Relaxed structures: PtSeS on WSe2

In the stack, the two sheets are strained by up to about 3% to share a cell.

The stack (Pt7S7Se25W9), relaxed in r2SCAN+rVV10:
48
Lattice="9.7292 0 0 -4.8646 8.4257 0 0 0 23.3095" pbc="T T F"
Se 0.001 1.873 6.974
Se 3.244 1.872 6.978
Se 6.486 1.874 6.976
Se -1.621 4.682 6.977
Se 1.622 4.681 6.978
Se 4.864 4.681 6.978
Se -3.242 7.488 6.976
Se -0.001 7.49 6.978
Se 3.241 7.489 6.975
W 6.484 0.002 8.665
W -1.62 2.81 8.665
W 1.624 2.808 8.666
W 4.864 2.809 8.668
W 0.001 5.618 8.668
W 3.242 5.617 8.668
W 6.486 5.616 8.668
W -1.623 8.424 8.668
W 4.864 8.424 8.661
Se 0.004 1.868 10.348
Se 3.244 1.868 10.361
Se 6.49 1.878 10.356
Se -1.617 4.681 10.362
Se 1.622 4.681 10.362
Se 4.863 4.682 10.363
Se -3.249 7.486 10.356
Se -0.001 7.491 10.363
Se 3.239 7.495 10.351
S 5.866 0.968 13.769
S -0.39 2.181 13.777
S 3.09 3.382 13.766
S 6.562 4.584 13.766
S 0.309 5.786 13.764
S 3.789 6.984 13.773
S -2.464 8.199 13.769
Pt 0.311 0.17 14.956
Pt 3.784 1.373 14.959
Pt 7.258 2.578 14.959
Pt 1.005 3.783 14.959
Pt 4.481 4.983 14.96
Pt -1.775 6.188 14.956
Pt 1.699 7.391 14.956
Se 7.954 0.571 16.27
Se 1.7 1.775 16.272
Se 5.174 2.978 16.274
Se -1.081 4.183 16.271
Se 2.395 5.386 16.272
Se 5.87 6.589 16.271
Se -0.385 7.793 16.27
